Relaxed structures: MgSe/ZnSe0.5Te0.5 on InP(110)

Each layer is strained to the substrate's lattice, and an alloy is one quasirandom cell.

A superlattice of the two layers (Mg32Se48Te16Zn32), relaxed in r2SCAN:
128
Lattice="8.3226 0 0 0 11.77 0 0 0 33.4798" pbc="T T T"
Mg 8.321 0.001 1.024
Se 2.051 4.302 1.049
Mg 4.157 11.735 1.035
Se 6.267 4.296 1.094
Mg 8.32 5.828 1.069
Se 2.059 10.266 1.079
Se 6.258 10.259 1.073
Mg 4.159 5.724 1.212
Se 0 1.373 3.19
Se 4.16 1.379 3.18
Mg 2.072 2.854 3.172
Mg 6.249 2.852 3.207
Se 4.161 7.285 3.233
Se 8.32 7.278 3.178
Mg 2.074 8.77 3.173
Mg 6.245 8.775 3.171
Se 2.081 4.328 5.274
Se 6.242 4.332 5.298
Mg 0.001 5.82 5.287
Mg 4.16 5.819 5.326
Se 2.082 10.211 5.294
Se 6.241 10.216 5.289
Mg 0.002 11.695 5.3
Mg 4.159 11.701 5.292
Se 0.002 1.389 7.405
Se 4.16 1.392 7.397
Mg 2.08 2.878 7.39
Mg 6.244 2.875 7.405
Se 0.002 7.271 7.398
Se 4.16 7.277 7.425
Mg 2.08 8.763 7.407
Mg 6.244 8.758 7.393
Se 2.08 4.325 9.505
Se 6.245 4.328 9.514
Mg 0.003 5.817 9.507
Mg 4.161 5.813 9.522
Se 2.08 10.22 9.515
Se 6.245 10.225 9.489
Mg 0.003 11.71 9.52
Mg 4.161 11.706 9.505
Se 0.001 1.376 11.645
Se 4.164 1.381 11.619
Mg 2.081 2.861 11.61
Mg 6.245 2.867 11.619
Se 0.002 7.279 11.612
Se 4.163 7.283 11.618
Mg 2.081 8.769 11.627
Mg 6.245 8.768 11.588
Se 2.083 4.325 13.707
Se 6.243 4.332 13.718
Mg 0.01 5.804 13.707
Mg 4.155 5.81 13.711
Se 2.083 10.21 13.75
Se 6.246 10.218 13.694
Mg 4.159 11.704 13.737
Mg 0.008 11.706 13.775
Mg 6.247 8.672 15.732
Se 4.145 1.436 15.821
Mg 6.246 2.898 15.845
Se 0.032 7.239 15.83
Se 4.137 7.236 15.838
Se 0.021 1.437 15.874
Mg 2.08 2.935 15.857
Mg 2.082 8.781 15.88
Zn 4.169 5.804 17.847
Zn 4.071 0.059 17.859
Se 2.071 4.459 17.94
Se 6.265 4.461 17.886
Zn 0.011 5.838 17.853
Se 2.058 10.417 17.895
Te 6.26 10.393 17.895
Zn 0.085 0.135 17.969
Zn 6.336 3.028 19.89
Te 4.115 7.379 19.94
Zn 2.067 9.015 19.902
Se 0.034 1.613 19.97
Te 4.136 1.601 19.982
Zn 1.994 3.119 20.022
Te 0.028 7.38 19.987
Zn 6.23 8.894 20.019
Zn 0.016 0.291 22.081
Se 2.033 4.428 22.129
Te 6.264 4.439 22.105
Zn 4.037 5.842 22.056
Te 2.055 10.43 22.115
Te 6.282 10.434 22.124
Zn 4.165 0.187 22.203
Zn 0.092 5.95 22.193
Se 0.029 1.603 24.189
Se 4.131 1.613 24.203
Zn 2.068 3.014 24.175
Se 0.046 7.372 24.204
Te 4.14 7.377 24.17
Zn 6.362 8.795 24.168
Zn 6.251 2.925 24.252
Zn 1.991 8.9 24.26
Zn 4.067 0.08 26.133
Zn 0.088 0.178 26.223
Se 2.059 4.438 26.207
Se 6.284 4.437 26.198
Zn 0.018 5.849 26.155
Zn 4.173 5.751 26.22
Se 2.047 10.437 26.192
Te 6.269 10.416 26.224
Zn 6.339 3.021 28.206
Zn 2.073 9.006 28.191
Se 0.035 1.614 28.254
Te 4.136 1.597 28.286
Zn 1.992 3.114 28.304
Te 0.027 7.379 28.295
Te 4.116 7.365 28.284
Zn 6.226 8.894 28.348
Zn 0.01 0.285 30.343
Se 2.031 4.426 30.428
Te 6.264 4.444 30.415
Zn 4.039 5.843 30.413
Te 2.05 10.425 30.404
Zn 4.156 0.182 30.503
Zn 0.088 5.958 30.507
Te 6.276 10.436 30.457
Se 0.01 1.577 32.444
Zn 2.061 2.977 32.449
Se 4.134 1.589 32.506
Zn 6.24 2.909 32.534
Se 0.021 7.403 32.505
Te 4.149 7.394 32.506
Zn 6.345 8.844 32.539
Zn 1.992 8.879 32.536
